Relaxed point defects in SnGe7Te8 (R3m)

Each is one defect in a periodic cell, named by the atoms that it adds and removes. Nearby atoms may have rearranged, and its site needn't be the most stable one. Unless it was free, the lattice is the bulk crystal's, which may come from another functional.

Sb in place of one Te atom (Ge56SbSn8Te63, charge -1), relaxed in r2SCAN+rVV10:
128
Lattice="-8.4153 -14.5757 0 -16.8305 0 0 -8.4153 -4.8586 -14.5577" pbc="T T T"
Te -29.477 -17.011 -12.48
Te -25.262 -16.988 -12.454
Te -21.043 -17.008 -12.482
Te -16.841 -16.98 -12.451
Te -23.18 -13.373 -12.459
Te -14.765 -13.374 -12.454
Te -25.257 -9.704 -12.479
Te -21.053 -9.692 -12.45
Te -16.843 -9.719 -12.485
Te -18.974 -6.085 -12.455
Te -27.35 -13.374 -12.438
Te -18.928 -13.374 -12.436
Te -12.635 -9.693 -12.449
Te -23.132 -6.078 -12.44
Te -14.718 -6.086 -12.435
Te -10.548 -6.075 -12.446
Ge -23.154 -10.915 -11.051
Ge -27.36 -18.215 -11.049
Ge -23.096 -18.211 -11.033
Ge -29.444 -14.597 -11.034
Ge -25.236 -14.579 -10.98
Ge -21.026 -14.597 -11.037
Ge -16.815 -14.578 -10.96
Ge -27.304 -10.913 -11.032
Ge -18.914 -10.93 -11.029
Ge -14.716 -10.931 -11.044
Ge -21.026 -7.287 -10.962
Ge -16.818 -7.289 -11.034
Ge -12.601 -7.287 -10.96
Ge -8.393 -7.194 -10.986
Ge -23.173 -3.674 -11.003
Ge -10.433 -3.679 -10.997
Sb -8.433 -4.865 -8.968
Te -27.303 -15.761 -8.919
Te -23.217 -15.757 -8.894
Te -18.892 -15.762 -8.919
Te -14.801 -15.761 -8.892
Te -25.257 -12.221 -8.913
Te -16.844 -12.217 -8.899
Te -12.638 -12.148 -8.853
Te -23.097 -8.471 -8.917
Te -19.008 -8.468 -8.885
Te -14.681 -8.471 -8.911
Te -10.592 -8.47 -8.89
Te -21.055 -4.929 -8.911
Te -16.845 -4.862 -8.851
Te -12.636 -4.929 -8.91
Te -21.05 -12.147 -8.85
Ge -10.433 -6.036 -7.48
Ge -6.378 -6.036 -7.502
Ge -8.41 -2.515 -7.489
Ge -25.235 -16.999 -7.427
Ge -27.334 -13.366 -7.439
Ge -23.132 -13.369 -7.422
Ge -18.916 -13.373 -7.428
Ge -14.719 -13.376 -7.415
Ge -21.034 -9.7 -7.418
Ge -12.604 -9.702 -7.419
Ge -18.937 -6.079 -7.42
Ge -14.699 -6.079 -7.433
Sn -29.446 -17.007 -7.294
Sn -21.023 -17.008 -7.293
Sn -25.233 -9.714 -7.293
Sn -16.817 -9.715 -7.276
Te -25.258 -14.577 -5.209
Te -21.05 -14.555 -5.172
Te -16.84 -14.571 -5.201
Te -12.639 -14.554 -5.171
Te -23.137 -10.943 -5.159
Te -18.97 -10.94 -5.166
Te -14.722 -10.941 -5.15
Te -10.558 -10.941 -5.177
Te -21.043 -7.292 -5.203
Te -16.847 -7.263 -5.163
Te -12.645 -7.295 -5.206
Te -8.428 -7.261 -5.186
Te -18.929 -3.655 -5.16
Te -14.762 -3.658 -5.176
Te -10.507 -3.658 -5.175
Te -6.348 -3.656 -5.186
Ge -27.329 -15.788 -3.752
Ge -23.133 -15.79 -3.768
Ge -18.902 -15.795 -3.755
Ge -14.727 -15.794 -3.769
Ge -25.235 -12.149 -3.758
Ge -23.118 -8.496 -3.759
Ge -18.937 -8.5 -3.755
Ge -10.513 -8.494 -3.779
Ge -21.033 -4.866 -3.758
Ge -12.6 -4.869 -3.763
Ge -16.818 -12.161 -3.736
Ge -21.021 -12.146 -3.687
Ge -12.616 -12.146 -3.687
Ge -14.699 -8.499 -3.738
Ge -16.82 -4.861 -3.687
Ge -8.402 -4.862 -3.699
Te -23.096 -13.327 -1.632
Te -19.005 -13.328 -1.604
Te -14.68 -13.326 -1.622
Te -10.59 -13.327 -1.605
Te -21.047 -9.789 -1.623
Te -12.634 -9.787 -1.622
Te -8.428 -9.72 -1.572
Te -18.883 -6.043 -1.624
Te -14.8 -6.039 -1.604
Te -10.473 -6.045 -1.637
Te -6.384 -6.043 -1.61
Te -16.843 -2.498 -1.625
Te -8.427 -2.5 -1.63
Te -12.637 -2.429 -1.573
Te -4.219 -2.428 -1.569
Te -16.84 -9.711 -1.543
Ge -23.115 -10.941 -0.155
Ge -10.502 -3.65 -0.157
Ge -21.022 -14.558 -0.142
Ge -12.612 -14.557 -0.137
Ge -18.917 -10.94 -0.117
Ge -14.701 -10.938 -0.126
Ge -10.516 -10.941 -0.138
Ge -16.812 -7.265 -0.103
Ge -8.403 -7.281 -0.144
Ge -14.72 -3.654 -0.137
Ge -6.302 -3.651 -0.14
Ge -18.911 -3.649 -0.146
Sn -25.231 -14.572 -0.003
Sn -21.023 -7.289 0
Sn -12.61 -7.289 0
Sn -8.401 -0.002 0
